Relaxed structures: P63/mmc MoTe2(0001) on Fm-3m Be2C(111)

3 cells of MoTe2(0001) on 4 of Be2C(111), with [01-10] along [10-1]; the film is strained by −0.4% and −0.4% in the plane and +0.5% along its normal. The learned potential PET-MAD placed the film on the substrate, for up to three pairs of terminations. DFT then relaxed up to 6 Å on each side of the interface, with the rest of the substrate held and the rest of the film rigid, and the same atoms of each slab alone.

The interface (64 Be, 32 C, 12 Mo and 24 Te atoms), relaxed in r2SCAN+rVV10:
132
Lattice="6.1166 0 0 -3.0583 5.2971 0 0 0 60.48" pbc="T T F"
Be 1.53 0.885 7.061
Be 4.588 0.885 7.061
Be 0 3.534 7.061
Be 3.059 3.534 7.061
C 0.001 1.767 7.533
C 3.06 1.767 7.533
C -1.528 4.415 7.533
C 1.531 4.415 7.533
Be 0.001 0.002 8.155
Be 3.059 0.002 8.155
Be -1.528 2.65 8.155
Be 1.53 2.65 8.155
Be 0.001 1.767 9.41
Be 3.059 1.767 9.41
Be -1.528 4.415 9.41
Be 1.53 4.415 9.41
C 0 0.001 10.046
C 3.058 0.001 10.046
C -1.529 2.649 10.046
C 1.529 2.649 10.046
Be 1.53 0.883 10.655
Be 4.588 0.883 10.655
Be 0 3.532 10.655
Be 3.059 3.532 10.655
Be 0 0 11.897
Be 3.058 0 11.897
Be -1.529 2.649 11.897
Be 1.529 2.649 11.897
C 1.529 0.883 12.521
C 4.587 0.883 12.521
C 0 3.531 12.521
C 3.058 3.531 12.521
Be 0 1.766 13.146
Be 3.058 1.766 13.146
Be -1.529 4.414 13.146
Be 1.529 4.414 13.146
Be 1.529 0.883 14.394
Be 4.587 0.883 14.394
Be 0 3.531 14.394
Be 3.058 3.531 14.394
C 0 1.766 15.019
C 3.058 1.766 15.019
C -1.529 4.414 15.019
C 1.529 4.414 15.019
Be 0 0 15.643
Be 3.058 0 15.643
Be -1.529 2.649 15.643
Be 1.529 2.649 15.643
Be 0 1.766 16.891
Be 3.058 1.766 16.891
Be -1.529 4.414 16.891
Be 1.529 4.414 16.891
C 0 0 17.516
C 3.058 0 17.516
C -1.529 2.649 17.516
C 1.529 2.649 17.516
Be 1.529 0.883 18.14
Be 4.587 0.883 18.14
Be 0 3.531 18.14
Be 3.058 3.531 18.14
Be 0 0 19.388
Be 3.058 0 19.388
Be -1.529 2.649 19.388
Be 1.529 2.649 19.388
C 1.529 0.883 20.013
C 4.587 0.883 20.013
C 0 3.531 20.013
C 3.058 3.531 20.013
Be 0 1.766 20.637
Be 3.058 1.766 20.637
Be -1.529 4.414 20.637
Be 1.529 4.414 20.637
Be 1.529 0.883 21.883
Be 4.587 0.883 21.885
Be -0.001 3.531 21.883
Be 3.058 3.532 21.884
C 0 1.768 22.503
C 3.056 1.765 22.503
C -1.529 4.415 22.501
C 1.53 4.413 22.503
Be 0.003 0.002 23.123
Be 1.529 2.648 23.122
Be 4.585 2.649 23.123
Be 0.002 5.294 23.122
Be 0.006 1.767 24.405
Be 3.053 1.769 24.404
Be -1.529 4.415 24.404
Be 1.528 4.409 24.404
C 0.003 0.008 25.017
C 1.529 2.649 25.031
C 4.579 2.647 25.016
C 0.006 5.291 25.018
Be 1.538 0.883 25.533
Be 4.588 0.882 25.489
Be -0.003 3.525 25.529
Be 3.055 3.537 25.527
Te 2.48 0.915 28.572
Te -0.529 2.68 28.574
Te 2.504 4.404 28.573
Mo 4.543 0.901 30.351
Mo 1.486 2.666 30.387
Mo -1.573 4.433 30.366
Te 2.512 0.895 32.168
Te -0.563 2.662 32.167
Te 2.505 4.442 32.168
Te 4.541 0.894 35.651
Te 1.482 2.66 35.651
Te -1.576 4.426 35.651
Mo 2.499 0.893 37.45
Mo -0.559 2.659 37.45
Mo 2.499 4.424 37.45
Te 4.539 0.893 39.251
Te 1.481 2.659 39.251
Te -1.577 4.425 39.251
Te 2.506 0.89 42.814
Te -0.553 2.656 42.814
Te 2.506 4.422 42.814
Mo 4.546 0.891 44.613
Mo 1.488 2.656 44.613
Mo -1.57 4.422 44.613
Te 2.507 0.888 46.414
Te -0.551 2.654 46.414
Te 2.507 4.419 46.414
Te 4.55 0.883 49.903
Te 1.491 2.648 49.903
Te -1.567 4.414 49.903
Mo 2.508 0.883 51.701
Mo -0.551 2.648 51.701
Mo 2.508 4.414 51.701
Te 4.55 0.882 53.495
Te 1.491 2.648 53.495
Te -1.567 4.413 53.495

The strained slab of P63/mmc MoTe2(0001) alone (12 Mo and 24 Te atoms), relaxed in r2SCAN+rVV10:
36
Lattice="6.1166 0 0 -3.0583 5.2971 0 0 0 38.4" pbc="T T F"
Te 2.481 0.912 6.739
Te -0.578 2.677 6.739
Te 2.48 4.443 6.739
Mo 4.519 0.914 8.535
Mo 1.46 2.68 8.534
Mo -1.598 4.445 8.534
Te 2.479 0.914 10.332
Te -0.579 2.68 10.332
Te 2.479 4.445 10.333
Te 4.517 0.911 13.817
Te 1.459 2.676 13.817
Te -1.6 4.442 13.817
Mo 2.475 0.909 15.617
Mo -0.583 2.675 15.617
Mo 2.475 4.441 15.617
Te 4.515 0.91 17.417
Te 1.457 2.675 17.417
Te -1.601 4.441 17.417
Te 2.482 0.907 20.98
Te -0.577 2.672 20.98
Te 2.482 4.438 20.98
Mo 4.522 0.907 22.78
Mo 1.464 2.673 22.78
Mo -1.594 4.438 22.78
Te 2.483 0.904 24.58
Te -0.575 2.67 24.58
Te 2.483 4.436 24.58
Te 4.526 0.899 28.069
Te 1.468 2.664 28.069
Te -1.591 4.43 28.069
Mo 2.484 0.899 29.868
Mo -0.575 2.665 29.868
Mo 2.484 4.43 29.868
Te 4.526 0.898 31.661
Te 1.467 2.664 31.661
Te -1.591 4.429 31.661
